Relaxed point defects in HfGe2 (Fddd)

Each is one defect in a periodic cell, named by the atoms that it adds and removes. Nearby atoms may have rearranged, and its site needn't be the most stable one. Unless it was free, the lattice is the bulk crystal's, which may come from another functional.

Ga in place of one Hf atom (GaGe32Hf15), relaxed in r2SCAN:
48
Lattice="-5.2168 8.9112 0 -5.2168 -8.9112 0 5.2168 0 9.0758" pbc="T T T"
Ga -4.565 -7.797 1.134
Ge -4.565 -4.672 1.134
Hf -7.173 -3.342 1.134
Hf -1.956 -3.342 1.135
Ge -4.565 -1.915 1.134
Ge -2.013 -0.371 1.097
Hf -4.565 1.114 1.134
Ge -7.116 2.599 1.097
Ge -4.565 4.142 1.134
Ge -4.565 6.9 1.134
Ge -7.116 -0.371 1.172
Ge -2.013 2.599 1.172
Ge -3.292 -6.993 3.414
Ge -3.257 -4.143 3.407
Ge -5.866 -2.545 3.406
Ge -0.656 -2.54 3.407
Hf -3.234 -1.1 3.39
Ge -5.865 0.345 3.411
Ge -0.62 0.309 3.414
Ge -3.264 1.883 3.411
Hf -5.895 3.328 3.39
Hf -0.653 3.36 3.417
Ge -3.264 4.772 3.406
Hf -3.26 7.779 3.417
Hf -1.956 -7.818 5.672
Ge -1.956 -4.81 5.672
Hf -4.563 -3.342 5.672
Hf 0.65 -3.342 5.672
Ge -1.956 -1.874 5.672
Ge -4.554 -0.31 5.658
Ge 0.642 -0.31 5.687
Hf -1.956 1.135 5.672
Ge -4.575 2.538 5.658
Ge 0.663 2.538 5.687
Ge -1.956 4.111 5.672
Ge -1.956 7.028 5.672
Ge -0.62 -6.993 7.931
Ge -0.656 -4.143 7.938
Ge -3.257 -2.54 7.938
Ge 1.953 -2.545 7.939
Ge -3.292 0.309 7.931
Ge 1.952 0.345 7.934
Ge -0.648 1.883 7.934
Hf -3.26 3.36 7.928
Ge -0.649 4.772 7.939
Hf -0.653 7.779 7.928
Hf -0.678 -1.1 7.955
Hf 1.982 3.328 7.955

Ga in place of one Ge atom (GaGe31Hf16), relaxed in r2SCAN:
48
Lattice="-5.2168 8.9112 0 -5.2168 -8.9112 0 5.2168 0 9.0758" pbc="T T T"
Hf -4.565 -7.834 1.134
Ga -4.565 -4.781 1.134
Hf -7.195 -3.332 1.133
Hf -1.935 -3.332 1.136
Ge -4.565 -1.906 1.134
Ge -7.165 -0.332 1.136
Ge -1.964 -0.332 1.133
Hf -4.565 1.116 1.134
Ge -7.228 2.597 1.138
Ge -1.902 2.597 1.131
Ge -4.565 4.109 1.134
Ge -4.565 7.009 1.134
Ge -3.274 -7.008 3.399
Ge -3.284 -4.134 3.386
Ge -5.862 -2.585 3.39
Ge -0.656 -2.565 3.408
Hf -3.263 -1.11 3.403
Ge -5.872 0.341 3.4
Ge -0.658 0.328 3.406
Ge -3.249 1.9 3.392
Hf -5.873 3.339 3.399
Hf -0.661 3.332 3.435
Ge -3.266 4.786 3.404
Hf -3.258 7.798 3.4
Hf -1.956 -7.794 5.672
Ge -1.956 -4.773 5.672
Hf -4.564 -3.342 5.672
Hf 0.651 -3.342 5.673
Ge -1.956 -1.896 5.672
Ge -4.571 -0.332 5.67
Ge 0.658 -0.332 5.675
Hf -1.956 1.121 5.672
Ge -4.564 2.562 5.661
Ge 0.651 2.562 5.684
Ge -1.956 4.127 5.672
Ge -1.956 7.017 5.672
Ge -0.638 -7.008 7.946
Ge -3.257 -2.565 7.937
Hf -0.649 -1.11 7.941
Ge -3.255 0.328 7.939
Ge 1.959 0.341 7.945
Hf -3.252 3.332 7.91
Hf 1.96 3.339 7.945
Ge -0.647 4.786 7.941
Hf -0.654 7.798 7.945
Ge -0.629 -4.134 7.959
Ge 1.949 -2.585 7.954
Ge -0.663 1.9 7.953
